Relaxed surfaces of Ir8O (R-3m)

Miller indices refer to the conventional cell with roughly a = 5.4 Å, c = 30.1 Å. A slab's termination, or an adsorbate's site, needn't be the most stable one. Unless it was free, the lattice is the bulk crystal's, which may come from another functional.

A (0001) slab (16 Ir and 2 O atoms), relaxed in r2SCAN:
18
Lattice="5.4129 0 0 -2.7064 4.6877 0 0 0 23.7082" pbc="T T F"
O 0 0 7.288
Ir 1.406 0.812 8.5
Ir 4.007 0.812 8.5
Ir 2.706 3.065 8.5
Ir 0 3.125 8.601
Ir 2.706 1.563 10.74
Ir 0 1.56 10.77
Ir -1.355 3.908 10.77
Ir 1.355 3.908 10.77
Ir 2.706 0.003 12.939
Ir 1.355 2.343 12.939
Ir 4.057 2.343 12.939
Ir 0 0 12.969
Ir 0 3.125 15.107
Ir 1.301 0.751 15.208
Ir 4.112 0.751 15.208
Ir 2.706 3.186 15.208
O 2.706 1.563 16.42

A (0001) slab with H added as an adsorbate (1 H, 48 Ir and 6 O atoms), relaxed in r2SCAN with the first 27 atoms held:
55
Lattice="0 9.3754 0 -8.1193 4.6877 0 0 0 23.7082" pbc="T T F"
O 0 0 6.038
O -2.706 4.688 6.038
O -5.413 9.375 6.038
Ir -1.406 0.812 7.25
Ir -2.706 3.065 7.25
Ir -6.714 5.499 7.25
Ir -4.112 5.499 7.25
Ir -1.301 5.499 7.25
Ir -5.413 7.752 7.25
Ir 0 7.752 7.25
Ir -6.818 10.187 7.25
Ir -4.007 10.187 7.25
Ir -5.413 3.125 7.351
Ir 0 3.125 7.351
Ir -2.706 7.813 7.351
Ir -2.706 1.563 9.49
Ir 0 1.56 9.52
Ir -6.768 3.908 9.52
Ir -4.057 3.908 9.52
Ir -1.355 3.908 9.52
Ir -2.706 6.248 9.52
Ir -5.413 6.25 9.49
Ir 0 6.25 9.49
Ir -6.764 8.595 9.52
Ir -4.062 8.595 9.52
Ir -1.351 8.595 9.52
Ir -5.413 10.935 9.52
Ir 0 0.005 11.716
Ir -4.058 2.345 11.691
Ir -1.349 2.347 11.696
Ir -5.415 4.688 11.691
Ir -2.702 4.685 11.716
Ir 0 4.682 11.696
Ir -6.771 7.034 11.696
Ir -4.061 7.033 11.691
Ir -1.354 7.029 11.691
Ir -5.417 9.373 11.716
Ir -2.704 9.376 11.691
Ir -6.766 11.717 11.691
Ir -5.413 3.125 13.859
Ir 0 3.125 13.934
Ir -2.706 7.813 13.859
Ir -2.711 3.189 13.956
Ir -6.819 5.433 13.956
Ir -4.002 5.436 13.962
Ir -1.411 5.441 13.956
Ir -5.408 7.876 13.956
Ir 0 7.879 13.962
Ir -6.709 10.129 13.956
Ir -4.117 10.124 13.962
Ir -1.3 10.121 13.956
O -5.41 6.249 15.163
O 0 6.254 15.163
O -2.709 10.936 15.163
H 0 3.125 15.515

A (0001) slab with H added as an adsorbate (1 H, 48 Ir and 6 O atoms), relaxed in r2SCAN with the first 27 atoms held:
55
Lattice="0 9.3754 0 -8.1193 4.6877 0 0 0 23.7082" pbc="T T F"
O 0 0 6.038
O -2.706 4.688 6.038
O -5.413 9.375 6.038
Ir -1.406 0.812 7.25
Ir -2.706 3.065 7.25
Ir -6.714 5.499 7.25
Ir -4.112 5.499 7.25
Ir -1.301 5.499 7.25
Ir -5.413 7.752 7.25
Ir 0 7.752 7.25
Ir -6.818 10.187 7.25
Ir -4.007 10.187 7.25
Ir -5.413 3.125 7.351
Ir 0 3.125 7.351
Ir -2.706 7.813 7.351
Ir -2.706 1.563 9.49
Ir 0 1.56 9.52
Ir -6.768 3.908 9.52
Ir -4.057 3.908 9.52
Ir -1.355 3.908 9.52
Ir -2.706 6.248 9.52
Ir -5.413 6.25 9.49
Ir 0 6.25 9.49
Ir -6.764 8.595 9.52
Ir -4.062 8.595 9.52
Ir -1.351 8.595 9.52
Ir -5.413 10.935 9.52
Ir -1.359 2.347 11.69
Ir -5.407 4.685 11.7
Ir -0.003 4.686 11.689
Ir -6.765 7.038 11.7
Ir -4.056 7.033 11.686
Ir -1.351 7.022 11.682
Ir -2.713 9.382 11.682
Ir -0.014 9.367 11.716
Ir -6.766 11.713 11.69
Ir -4.063 11.717 11.689
Ir -2.721 4.694 11.766
Ir -5.415 9.359 11.766
Ir -6.82 5.438 13.844
Ir -2.694 7.82 13.834
Ir -5.41 3.155 13.865
Ir -4.051 5.497 13.937
Ir -8.092 7.8 13.865
Ir -5.384 7.806 13.937
Ir -2.694 3.168 13.964
Ir -1.368 5.427 13.966
Ir -0.013 7.852 13.96
Ir -6.723 10.146 13.964
Ir -1.326 10.125 13.96
Ir -4.103 10.165 13.966
O -2.701 1.564 15.216
O -8.115 10.942 15.216
O -4.876 6.56 15.62
H -4.156 6.976 16.118

A (0001) slab with CH3 added as an adsorbate (1 C, 3 H, 48 Ir and 6 O atoms), relaxed in r2SCAN with the first 27 atoms held:
58
Lattice="0 9.3754 0 -8.1193 4.6877 0 0 0 23.7082" pbc="T T F"
O 0 0 6.038
O -2.706 4.688 6.038
O -5.413 9.375 6.038
Ir -1.406 0.812 7.25
Ir -2.706 3.065 7.25
Ir -6.714 5.499 7.25
Ir -4.112 5.499 7.25
Ir -1.301 5.499 7.25
Ir -5.413 7.752 7.25
Ir 0 7.752 7.25
Ir -6.818 10.187 7.25
Ir -4.007 10.187 7.25
Ir -5.413 3.125 7.351
Ir 0 3.125 7.351
Ir -2.706 7.813 7.351
Ir -2.706 1.563 9.49
Ir 0 1.56 9.52
Ir -6.768 3.908 9.52
Ir -4.057 3.908 9.52
Ir -1.355 3.908 9.52
Ir -2.706 6.248 9.52
Ir -5.413 6.25 9.49
Ir 0 6.25 9.49
Ir -6.764 8.595 9.52
Ir -4.062 8.595 9.52
Ir -1.351 8.595 9.52
Ir -5.413 10.935 9.52
Ir 0 0.005 11.715
Ir -4.059 2.344 11.689
Ir -1.344 2.349 11.703
Ir -5.414 4.688 11.689
Ir -2.702 4.685 11.715
Ir 0 4.677 11.703
Ir -6.776 7.037 11.703
Ir -4.06 7.032 11.688
Ir -1.353 7.031 11.688
Ir -5.418 9.373 11.715
Ir -2.706 9.376 11.689
Ir -6.766 11.719 11.689
Ir -5.413 3.125 13.858
Ir -2.711 3.187 13.946
Ir -6.817 5.434 13.946
Ir -1.409 5.443 13.945
Ir -2.707 7.813 13.858
Ir -5.408 7.875 13.945
Ir -6.711 10.131 13.945
Ir -1.303 10.121 13.946
Ir 0 3.125 13.996
Ir -4.003 5.436 13.959
Ir 0 7.878 13.959
Ir -4.117 10.124 13.959
O -5.409 6.249 15.163
O 0 6.254 15.164
O -2.71 10.936 15.163
C 0 3.126 16.105
H -0.888 2.608 16.463
H -0.005 4.154 16.463
H -7.227 7.304 16.463
